Crystal record: Ba3Be2As4 (C2/m)

This crystal was modelled from Ba3Mg2As4 (C2/m; itself a constructed crystal) by replacing Mg by Be.

We optimised the atoms and lattice with plane-wave r2SCAN in our DFT code, keeping the symmetry. For comparison we relaxed it with PBEsol (our DFT code) and the machine-learned potential PET-MAD-S 1.6.

Computing times, on virtual CPUs of a shared AMD EPYC server
Method | k-points | One run
r2SCAN (our DFT code) | 6×4×6 | 71 s on 1 CPU
r2SCAN (GPAW) | 6×4×6 | not given
PBEsol (our DFT code) | 6×4×6 | 45 s on 1 CPU
r2SCAN+SOC (our DFT code) | 6×4×6 | 2.8 min on 2 CPUs
HLE17 (VASP) | 6×4×6 | not given
PET-MAD-S 1.6 | n/a | under 1 s on 1 CPU
One run is the wall time to compute the 9-atom cell from scratch, at fixed geometry with those k-points, plus any analysis of its bands, orbitals and charges, which differs between methods.

data_Ba3Be2As4
_symmetry_space_group_name_H-M 'C2/m'
_symmetry_Int_Tables_number 12
_cell_length_a 16.684
_cell_length_b 4.361
_cell_length_c 7.253
_cell_angle_alpha 90
_cell_angle_beta 115.19
_cell_angle_gamma 90
loop_
_atom_site_label
_atom_site_fract_x
_atom_site_fract_y
_atom_site_fract_z
Be1 0.327 0 0.0521
As1 0.206 0 0.1304
As2 0.4817 0 0.3143
Ba1 0 0 0
Ba2 0.1461 0 0.5868

Property | r2SCAN | PBEsol | PET-MAD-S 1.6
Formation energy (eV/atom) | −0.947 | −0.801 | −0.955
Volume per atom (Å³) | 26.53 | 25.44 | 26.57
Bulk modulus (GPa) | n/a | 44 | 41
Shear modulus (GPa) | n/a | 29 | 26
Debye temperature from elasticity (K) | n/a | 263 | 253
Highest TO phonon at Γ (cm⁻¹) | 440 | 430 | 440

It has no band gap in r2SCAN.

At 0 K, r2SCAN finds no imaginary vibration at the zone centre.